Relaxed structures from a DFT study of the aqueous cleavage of the Si-O bond of Si(OH)2F-OH by HF2⁻; 3 further explicit waters

They can include metastable forms and fragments. Learned potentials proposed many of the starting structures.

The reactants' complex (3 F, 10 H, 6 O and 1 Si atoms, charge -1, singlet), relaxed in B3LYP-D4 in a continuum of water:
20
pbc="F F F"
O 0.072 1.982 1.743
Si 1.119 1.518 0.599
O 1.981 0.184 0.932
F 2.222 2.693 0.572
O 0.377 1.441 -0.846
F 0.751 -2.134 0.875
F -0.425 -2.245 -1.088
O -2.093 0.44 1.986
O 0.989 -0.489 -2.548
O -2.066 -0.106 -0.687
H -0.744 1.422 1.888
H 1.532 -0.7 0.926
H 0.697 0.769 -1.519
H -2.167 0.135 1.045
H -1.901 -0.36 2.499
H 0.182 -2.209 -0.061
H 1.921 -0.756 -2.549
H 0.511 -1.216 -2.082
H -1.383 0.577 -0.839
H -1.577 -0.944 -0.848

The products' complex (3 F, 10 H, 6 O and 1 Si atoms, charge -1, singlet), relaxed in B3LYP-D4 in a continuum of water:
20
pbc="F F F"
O -2.063 0.602 0.083
Si -1.355 -0.108 1.433
O 0.015 -1.049 1.327
F -2.044 0.124 2.911
O -0.428 1.89 -1.706
F -2.321 -1.504 1.236
F -0.453 1.318 1.658
O 1.75 0.158 -1.663
O 2.481 0.127 0.977
O 0.473 -2.277 -1.1
H -1.04 1.475 -1.05
H 0.872 -0.557 1.335
H -2.709 0.035 -0.364
H 2.296 0.229 0.008
H -0.213 2.757 -1.332
H 1.003 0.802 -1.703
H -0.368 -2.402 -1.563
H 2.57 1.032 1.313
H 1.308 -0.719 -1.594
H 0.225 -1.933 -0.208

An intermediate (3 F, 10 H, 6 O and 1 Si atoms, charge -1, singlet), relaxed in B3LYP-D4 in a continuum of water:
20
pbc="F F F"
O -2.167 -2.285 0.373
Si -1.216 -0.99 0.831
O -1.484 0.544 0.181
F -2.291 -0.677 2.127
O 0.078 -1.19 1.891
F 1.318 1.951 -2.609
F -0.115 -1.288 -0.466
O -0.071 -0.439 -3.093
O 0.78 1.97 -0.283
O 2.306 0.267 1.175
H -1.835 -2.752 -0.407
H -2.119 1.071 0.689
H -0.162 -1.076 2.822
H -0.088 1.502 -0.16
H -0.129 -0.746 -2.167
H 0.422 0.402 -3.027
H 1.425 1.417 0.235
H 1.096 1.96 -1.585
H 2.694 0.655 1.974
H 1.559 -0.296 1.497

An intermediate (3 F, 10 H, 6 O and 1 Si atoms, charge -1, singlet), relaxed in B3LYP-D4 in a continuum of water:
20
pbc="F F F"
O 0.283 1.827 -0.234
Si -0.356 1.621 1.261
O 0.504 0.983 2.535
F -0.014 3.214 1.717
O -0.859 -0.172 0.945
F -1.966 1.898 1.408
F 0.075 0.23 -2.263
O 1.841 -1.553 -1.731
O -2.116 -0.659 -1.305
O 1.077 -1.925 0.826
H 0.198 1.148 -0.96
H 0.977 1.65 3.053
H -1.438 -0.354 0.139
H 1.15 -0.874 -1.996
H 1.42 -1.836 -0.105
H 1.672 -2.325 -2.291
H -2.84 -0.05 -1.513
H -1.316 -0.314 -1.805
H 1.815 -1.665 1.399
H -0.104 -0.846 0.923
